Relaxed structures: Co on Si(111)

The contact is strained to fit the semiconductor's face, in one or more orientations, and the learned potential PET-MAD chose the terminations. DFT then relaxed each cell, with the semiconductor's middle held.

A periodic cell with two interfaces (Co55Si51), relaxed in r2SCAN:
106
Lattice="0 6.6622 0 -5.7697 -3.3311 0 -2.0863 0.3779 40.1608" pbc="T T T"
Si -3.846 0 1.178
Si -5.77 3.331 1.178
Si -1.923 3.331 1.178
Si -5.77 1.11 1.963
Si -1.923 1.11 1.963
Si -3.846 4.442 1.963
Si -5.77 1.11 4.318
Si -1.923 1.11 4.318
Si -3.846 4.442 4.318
Si -5.77 -1.11 5.104
Si -3.846 2.221 5.104
Si -1.923 5.552 5.104
Si -5.774 -1.113 7.449
Si -3.855 2.225 7.473
Si -1.941 5.553 7.453
Si -3.858 0 8.249
Si -5.786 3.327 8.239
Si -1.913 3.329 8.226
Si -3.901 -0.211 10.585
Si -1.867 3.332 10.566
Si -5.995 3.352 10.579
Si -3.874 4.16 11.534
Si -5.708 1.139 11.561
Co -5.816 -1.197 11.653
Si -2.119 1.212 11.732
Co -2.003 5.579 11.659
Co -3.944 0.476 12.935
Co -5.48 2.994 12.967
Co -1.206 3.871 13.44
Co -3.595 4.677 13.653
Si -3.17 2.448 13.784
Si -5.856 -1.444 13.885
Si -1.883 -0.479 13.862
Co -5.537 1.269 15.33
Co -6.361 -3.022 15.586
Co -3.085 0.809 15.555
Co -1.442 2.671 15.638
Co -4.625 -1.039 15.738
Co -4.018 3.24 15.715
Co -2.228 4.975 15.737
Co -6.118 -1.593 17.581
Co -2.03 -0.13 17.561
Co -4.481 0.395 17.58
Co -2.838 2.25 17.575
Co -5.341 2.687 17.61
Co -1.121 4.12 17.603
Co -3.654 4.614 17.668
Co -4.738 -1.082 19.613
Co -3.077 0.798 19.597
Co -1.454 2.702 19.587
Co -3.916 3.166 19.599
Co -6.373 3.655 19.609
Co -2.242 5.091 19.603
Co -5.557 1.272 19.665
Co -6.137 -1.559 21.563
Co -2.017 -0.143 21.593
Co -4.453 0.34 21.584
Co -2.835 2.232 21.583
Co -5.297 2.718 21.582
Co -1.182 4.116 21.591
Co -3.662 4.6 21.552
Co -4.729 -1.11 23.528
Co -6.373 3.644 23.546
Co -2.272 5.09 23.55
Co -5.568 1.277 23.559
Co -3.087 0.835 23.662
Co -1.449 2.68 23.657
Co -3.873 3.173 23.658
Co -6.064 -1.635 25.51
Co -4.553 0.309 25.5
Co -6.95 0.834 25.501
Co -5.301 2.696 25.501
Co -1.978 6.5 25.496
Co -3.65 4.681 25.551
Co -2.84 2.235 26.029
Si -6.724 -0.491 27.407
Si -3.225 0.248 27.407
Si -4.354 3.492 27.518
Co -5.314 1.417 27.591
Co -6.674 3.74 27.579
Co -2.259 4.738 27.628
Co -4.762 -1.15 28.369
Co -2.86 2.218 28.629
Co -2.445 -0.215 29.548
Si -6.676 -1.85 29.642
Co -6.629 0.389 29.558
Si -4.421 0.822 29.662
Si -3.211 4.243 29.802
Si -2.131 0.325 31.793
Si -5.99 0.379 31.803
Si -3.995 3.738 31.97
Si -5.959 -1.831 32.672
Si -4.006 1.474 32.673
Si -2.055 4.838 32.744
Si -5.933 -1.843 35.057
Si -4.01 1.488 35.057
Si -2.086 4.819 35.057
Si -4.01 -0.732 35.843
Si -5.933 2.599 35.843
Si -2.086 2.599 35.843
Si -4.01 -0.732 38.198
Si -5.933 2.599 38.198
Si -2.086 2.599 38.198
Si -5.933 0.378 38.983
Si -2.086 0.378 38.983
Si -4.01 3.709 38.983
